Relaxed structures: I4/mcm Mo5Si3(110) on Pm-3m Ni3Si(111)

3 cells of Mo5Si3(110) on 5 of Ni3Si(111), with [001] along [10-1]; the film is strained by +3.6% and +0.0% in the plane and −1.2% along its normal. The learned potential PET-MAD placed the film on the substrate, for up to three pairs of terminations. DFT then relaxed up to 6 Å on each side of the interface, with the rest of the substrate held and the rest of the film rigid, and the same atoms of each slab alone.

The strained slab of I4/mcm Mo5Si3(110) alone (60 Mo and 36 Si atoms), relaxed in r2SCAN+rVV10:
96
Lattice="4.8902 0 0 -2.4451 21.1752 0 0 0 25.6" pbc="T T F"
Si 1.838 4.764 6.631
Si 4.283 4.764 6.632
Si -0.607 11.822 6.631
Si 1.838 11.822 6.632
Si -0.607 18.88 6.631
Si 1.838 18.88 6.631
Si 3.061 1.233 7.532
Si 0.616 8.292 7.532
Si 3.061 15.35 7.532
Mo 0.616 2.616 7.629
Mo 3.059 6.91 7.629
Mo 3.062 9.675 7.629
Mo 0.614 13.969 7.629
Mo 0.617 16.733 7.629
Mo -1.831 21.027 7.629
Mo 3.06 3.655 8.599
Mo 0.616 5.871 8.599
Mo 0.614 10.714 8.599
Mo 3.061 12.929 8.599
Mo -1.831 17.772 8.599
Mo 0.616 19.987 8.599
Mo 1.85 1.233 9.919
Mo 4.271 1.234 9.919
Si 0.616 3.591 9.925
Si 3.06 5.935 9.925
Mo -0.596 8.291 9.919
Mo 1.826 8.293 9.919
Si 3.061 10.649 9.925
Si 0.615 12.994 9.925
Mo 1.85 15.349 9.919
Mo -0.619 15.351 9.919
Si 0.616 17.708 9.925
Si -1.831 20.052 9.925
Mo 3.06 3.73 11.238
Mo 0.616 5.795 11.239
Mo 0.615 10.789 11.238
Mo 3.061 12.854 11.239
Mo -1.831 17.847 11.237
Mo 0.616 19.912 11.239
Si 3.061 1.233 12.181
Si 0.616 8.291 12.181
Si 3.061 15.35 12.181
Mo 0.613 2.649 12.287
Mo 3.062 6.876 12.289
Mo 3.058 9.708 12.287
Mo 0.617 13.934 12.289
Mo 0.613 16.766 12.287
Mo -1.828 20.993 12.289
Si 1.838 4.762 13.279
Si 4.283 4.762 13.28
Si -0.607 11.82 13.279
Si 1.838 11.821 13.28
Si -0.607 18.879 13.28
Si 1.838 18.879 13.279
Si 0.613 1.234 14.336
Mo 3.062 2.656 14.271
Mo 0.615 6.872 14.272
Si 3.058 8.293 14.336
Mo 0.617 9.714 14.271
Mo 3.061 13.93 14.272
Si 0.613 15.351 14.336
Mo -1.828 16.773 14.271
Mo 0.615 20.988 14.272
Mo 0.617 3.703 15.32
Mo 3.061 5.823 15.32
Mo 3.062 10.761 15.32
Mo 0.616 12.881 15.32
Mo 0.617 17.82 15.32
Mo -1.829 19.94 15.32
Mo 1.83 1.236 16.605
Mo 4.289 1.233 16.606
Si 3.06 3.631 16.64
Si 0.611 5.898 16.642
Mo -0.615 8.294 16.605
Mo 1.844 8.292 16.606
Si 0.615 10.689 16.64
Si 3.056 12.956 16.642
Mo -0.601 15.35 16.606
Mo 1.83 15.353 16.605
Si -1.83 17.747 16.64
Si 0.611 20.015 16.642
Mo 0.618 3.607 17.912
Mo 3.061 5.925 17.914
Mo 3.063 10.665 17.912
Mo 0.616 12.983 17.914
Mo 0.618 17.724 17.912
Mo -1.829 20.042 17.914
Mo 3.06 0.024 18.797
Mo 3.064 2.456 18.797
Mo 0.615 7.083 18.797
Mo 0.619 9.515 18.797
Mo 3.06 14.141 18.797
Mo -1.827 16.573 18.797
Si 0.618 1.235 19.01
Si 3.063 8.293 19.01
Si 0.618 15.352 19.01
